Relaxed point defects in In6WO12 (R-3)

Each is one defect in a periodic cell, named by the atoms that it adds and removes. Nearby atoms may have rearranged, and its site needn't be the most stable one. Unless it was free, the lattice is the bulk crystal's, which may come from another functional.

One interstitial O atom (In24O49W4, charge -1, atomic moments summing to 0.9 μB), loosely relaxed in HSE06:
77
Lattice="-4.7587 -8.2424 0 4.7587 -8.2424 0 0 -5.4949 11.9346" pbc="T T T"
In 0.845 -13.028 0.215
In -2.195 -10.702 0.216
In 1.335 -9.252 0.233
O -1.191 -12.657 0.54
O 2.052 -11.192 0.547
O -0.857 -9.139 0.569
O 0.895 -15.162 1.041
O -4.079 -9.695 1.04
O 3.158 -8.138 1.056
O -0.956 -6.731 1.955
O 1.544 -5.721 1.977
O -0.589 -4.03 2.023
O 0.741 -12.761 2.376
O -1.936 -10.76 2.395
O 1.165 -9.499 2.391
In -1.402 -12.741 2.823
In 2.225 -11.376 2.851
In -0.789 -8.883 2.854
W -0.007 -5.511 3.056
In 1.259 -14.703 3.151
In -3.856 -10.215 3.159
In 2.526 -8.043 3.17
O -0.903 -14.704 3.526
O 3.642 -9.906 3.547
O -2.768 -8.379 3.533
O -3.407 -12.292 3.862
O 0.537 -7.365 3.876
O -1.899 -5.244 3.881
O -0.775 -12.36 4.92
O 1.603 -11.032 4.934
O -0.806 -9.635 4.94
O 0.19 -5.271 4.927
O 2.767 -8.036 5.439
O 1.138 -14.877 5.457
O -3.933 -10.063 5.451
In -0.829 -14.423 5.781
In 3.385 -9.98 5.788
In -2.572 -8.528 5.766
W -0.001 -10.992 6.001
In 2.583 -13.457 6.098
In 0.865 -7.429 6.098
In -3.451 -11.966 6.21
O -1.147 -7.158 6.508
O -2.648 -13.857 6.617
O 3.813 -11.856 6.607
O 0.715 -12.437 7.049
O 0.894 -9.645 7.027
O -1.602 -10.915 7.066
O -0.966 -17.744 7.932
O 1.606 -16.678 7.926
O -0.586 -15.007 7.941
O 2.76 -13.612 8.402
O -3.655 -12.084 8.427
O 0.867 -7.284 8.376
In -1.323 -7.291 8.732
In -2.531 -14.012 8.788
In 3.853 -11.693 8.774
W 0.01 -16.482 8.974
In 0.87 -13.067 9.145
In 1.358 -9.196 9.131
In -2.22 -10.719 9.167
O -1.124 -12.635 9.519
O 1.967 -11.144 9.511
O -0.85 -9.193 9.5
O 0.658 -17.955 10.044
O -1.615 -16.314 10.032
O 0.927 -15.201 10.071
O -0.881 -6.816 10.846
O -3.159 -13.844 10.878
O 4.039 -12.303 10.872
O 0.869 -12.815 11.392
O -1.992 -10.835 11.394
O 1.128 -9.34 11.398
In 2.171 -11.265 11.75
In -0.851 -8.956 11.748
In -1.333 -12.754 11.755
W 4.741 -13.741 11.915

One interstitial O atom (In24O49W4, charge -2), loosely relaxed in HSE06:
77
Lattice="-4.7587 -8.2424 0 4.7587 -8.2424 0 0 -5.4949 11.9346" pbc="T T T"
In 0.841 -13.022 0.21
In -2.185 -10.7 0.212
In 1.341 -9.244 0.214
O -1.194 -12.664 0.535
O 2.051 -11.185 0.539
O -0.856 -9.118 0.538
O 0.902 -15.159 1.026
O -4.064 -9.689 1.026
O 3.158 -8.128 1.026
O -1.012 -6.711 2.034
O 1.561 -5.763 2.029
O -0.543 -4.013 2.034
O 0.751 -12.766 2.363
O -1.914 -10.753 2.364
O 1.161 -9.455 2.368
In -1.438 -12.753 2.815
In 2.243 -11.353 2.82
In -0.808 -8.867 2.818
In 1.333 -14.693 3.122
In -3.872 -10.293 3.125
In 2.54 -7.985 3.123
W -0.001 -5.493 3.279
O -0.841 -14.705 3.523
O 3.637 -9.861 3.521
O -2.795 -8.405 3.524
O 0.588 -7.308 3.86
O -1.869 -5.091 3.858
O 1.286 -4.084 3.862
O -0.768 -12.364 4.885
O 1.58 -10.971 4.888
O -0.802 -9.632 4.889
O -0.006 -5.491 5.219
O 1.216 -14.873 5.431
O -3.965 -10.104 5.431
O 2.754 -7.997 5.43
In -0.771 -14.413 5.757
In 3.349 -9.946 5.76
In -2.578 -8.61 5.759
W -0.001 -10.99 5.97
In 2.689 -13.521 6.132
In -3.544 -12.057 6.132
In 0.849 -7.389 6.128
O -2.567 -13.84 6.63
O 3.751 -11.787 6.637
O -1.184 -7.338 6.629
O 0.727 -12.435 7.013
O -1.61 -10.901 7.018
O 0.887 -9.641 7.016
O -1.05 -17.677 7.934
O 1.563 -16.798 7.936
O -0.504 -14.979 7.932
O 2.78 -13.62 8.396
O -3.666 -12.087 8.396
O 0.889 -7.266 8.39
In -2.508 -13.994 8.786
In 3.858 -11.661 8.79
In -1.346 -7.316 8.783
W 0 -16.483 8.965
In 0.872 -13.055 9.111
In -2.23 -10.709 9.112
In 1.358 -9.199 9.111
O -1.116 -12.611 9.513
O 1.964 -11.144 9.517
O -0.848 -9.212 9.517
O 0.596 -17.991 10.043
O -1.603 -16.252 10.045
O 0.997 -15.218 10.049
O -3.157 -13.812 10.861
O 4.023 -12.314 10.865
O -0.862 -6.843 10.858
O 0.859 -12.811 11.376
O -2.005 -10.823 11.378
O 1.147 -9.339 11.38
In -1.32 -12.707 11.806
In 2.146 -11.275 11.806
In -0.825 -8.989 11.806
W 0 -5.496 11.895
